Relaxed surfaces of Y4C2Se (R-3m)

Miller indices refer to the conventional cell with roughly a = 3.7 Å, c = 38.6 Å. A slab's termination, or an adsorbate's site, needn't be the most stable one. Unless it was free, the lattice is the bulk crystal's, which may come from another functional.

A (0001) slab (2 C, 1 Se and 4 Y atoms), relaxed in RPBE:
7
Lattice="3.6861 0 0 -1.8431 3.1923 0 0 0 24.5291" pbc="T T F"
Y 0 0 7.648
C 0 2.128 8.827
Y 1.843 1.064 10.306
Se 0 0 12.265
Y 0 2.128 14.223
C 1.843 1.064 15.702
Y 0 0 16.882

A (0001) slab with N added as an adsorbate (6 C, 1 N, 3 Se and 12 Y atoms), relaxed in RPBE with the first 12 atoms held:
22
Lattice="0 6.3845 0 -5.5292 3.1923 0 0 0 24.5291" pbc="T T F"
Y 0 0 6.398
Y -1.843 3.192 6.398
Y -3.686 6.385 6.398
C -3.686 2.128 7.577
C 0 2.128 7.577
C -1.843 5.32 7.577
Y -1.843 1.064 9.056
Y -3.686 4.256 9.056
Y 0 4.256 9.056
Se 0 0 11.015
Se -1.843 3.192 11.015
Se -3.686 6.385 11.015
Y -1.843 5.321 12.977
Y -3.686 2.128 13.082
Y 0 2.128 13.082
C -1.843 1.068 14.373
C -3.69 4.255 14.373
C -5.525 7.446 14.373
Y -1.843 3.388 15.74
Y -3.518 6.288 15.739
Y -0.17 6.287 15.74
N -1.844 5.321 16.757

A (0001) slab with N added as an adsorbate (6 C, 1 N, 3 Se and 12 Y atoms), relaxed in RPBE with the first 12 atoms held:
22
Lattice="0 6.3845 0 -5.5292 3.1923 0 0 0 24.5291" pbc="T T F"
Y 0 0 6.398
Y -1.843 3.192 6.398
Y -3.686 6.385 6.398
C -3.686 2.128 7.577
C 0 2.128 7.577
C -1.843 5.32 7.577
Y -1.843 1.064 9.056
Y -3.686 4.256 9.056
Y 0 4.256 9.056
Se 0 0 11.015
Se -1.843 3.192 11.015
Se -3.686 6.385 11.015
Y -0.002 2.129 13.033
Y -1.841 5.322 13.033
Y -3.686 8.51 13.033
C -3.686 4.256 14.116
C -1.843 1.064 14.526
C 0 4.257 14.526
Y -5.394 3.27 15.733
Y -1.978 3.27 15.733
Y -3.686 6.229 15.733
N -3.686 4.257 16.789

A (0001) slab with H added as an adsorbate (6 C, 1 H, 3 Se and 12 Y atoms), relaxed in RPBE with the first 12 atoms held:
22
Lattice="0 6.3845 0 -5.5292 3.1923 0 0 0 24.5291" pbc="T T F"
Y 0 0 6.398
Y -1.843 3.192 6.398
Y -3.686 6.385 6.398
C -3.686 2.128 7.577
C 0 2.128 7.577
C -1.843 5.32 7.577
Y -1.843 1.064 9.056
Y -3.686 4.256 9.056
Y 0 4.256 9.056
Se 0 0 11.015
Se -1.843 3.192 11.015
Se -3.686 6.385 11.015
Y -3.687 2.128 12.999
Y 0 2.128 12.952
Y -1.843 5.32 12.999
C -1.84 1.066 14.419
C -3.69 4.258 14.419
C 0 4.252 14.419
Y 0 0.089 15.659
Y -1.766 3.148 15.659
Y -3.763 6.34 15.659
H -5.528 5.321 16.736

A (0001) slab with H added as an adsorbate (6 C, 1 H, 3 Se and 12 Y atoms), relaxed in RPBE with the first 12 atoms held:
22
Lattice="0 6.3845 0 -5.5292 3.1923 0 0 0 24.5291" pbc="T T F"
Y 0 0 6.398
Y -1.843 3.192 6.398
Y -3.686 6.385 6.398
C -3.686 2.128 7.577
C 0 2.128 7.577
C -1.843 5.32 7.577
Y -1.843 1.064 9.056
Y -3.686 4.256 9.056
Y 0 4.256 9.056
Se 0 0 11.015
Se -1.843 3.192 11.015
Se -3.686 6.385 11.015
Y -3.689 2.13 12.983
Y -5.526 5.322 12.983
Y -1.843 5.317 12.983
C -1.843 1.064 14.266
C -3.686 4.256 14.513
C 0 4.256 14.513
Y -0.093 0.054 15.66
Y -1.843 3.085 15.66
Y -3.593 6.438 15.66
H -1.843 1.064 16.953

A (0001) slab with OH added as an adsorbate (6 C, 1 H, 1 O, 3 Se and 12 Y atoms), relaxed in RPBE with the first 12 atoms held:
23
Lattice="0 6.3845 0 -5.5292 3.1923 0 0 0 24.5291" pbc="T T F"
Y 0 0 6.398
Y -1.843 3.192 6.398
Y -3.686 6.385 6.398
C -3.686 2.128 7.577
C 0 2.128 7.577
C -1.843 5.32 7.577
Y -1.843 1.064 9.056
Y -3.686 4.256 9.056
Y 0 4.256 9.056
Se 0 0 11.015
Se -1.843 3.192 11.015
Se -3.686 6.385 11.015
Y -3.686 2.128 12.947
Y 0 2.128 13.013
Y -1.843 5.32 13.013
C -1.864 1.076 14.42
C -3.686 4.232 14.42
C -5.508 7.461 14.42
Y -5.441 3.141 15.679
Y -1.932 3.141 15.679
Y -3.686 6.487 15.679
O -3.686 2.128 17.002
H -3.686 2.128 17.97

A (0001) slab with OH added as an adsorbate (6 C, 1 H, 1 O, 3 Se and 12 Y atoms), relaxed in RPBE with the first 12 atoms held:
23
Lattice="0 6.3845 0 -5.5292 3.1923 0 0 0 24.5291" pbc="T T F"
Y 0 0 6.398
Y -1.843 3.192 6.398
Y -3.686 6.385 6.398
C -3.686 2.128 7.577
C 0 2.128 7.577
C -1.843 5.32 7.577
Y -1.843 1.064 9.056
Y -3.686 4.256 9.056
Y 0 4.256 9.056
Se 0 0 11.015
Se -1.843 3.192 11.015
Se -3.686 6.385 11.015
Y -3.691 2.131 12.989
Y -5.524 5.323 12.989
Y -1.843 5.315 12.989
C -1.843 1.064 14.263
C -3.686 4.256 14.511
C 0 4.256 14.511
Y -0.087 0.05 15.671
Y -1.843 3.091 15.671
Y -3.599 6.435 15.671
O -1.843 7.448 17.09
H -1.843 7.448 18.06
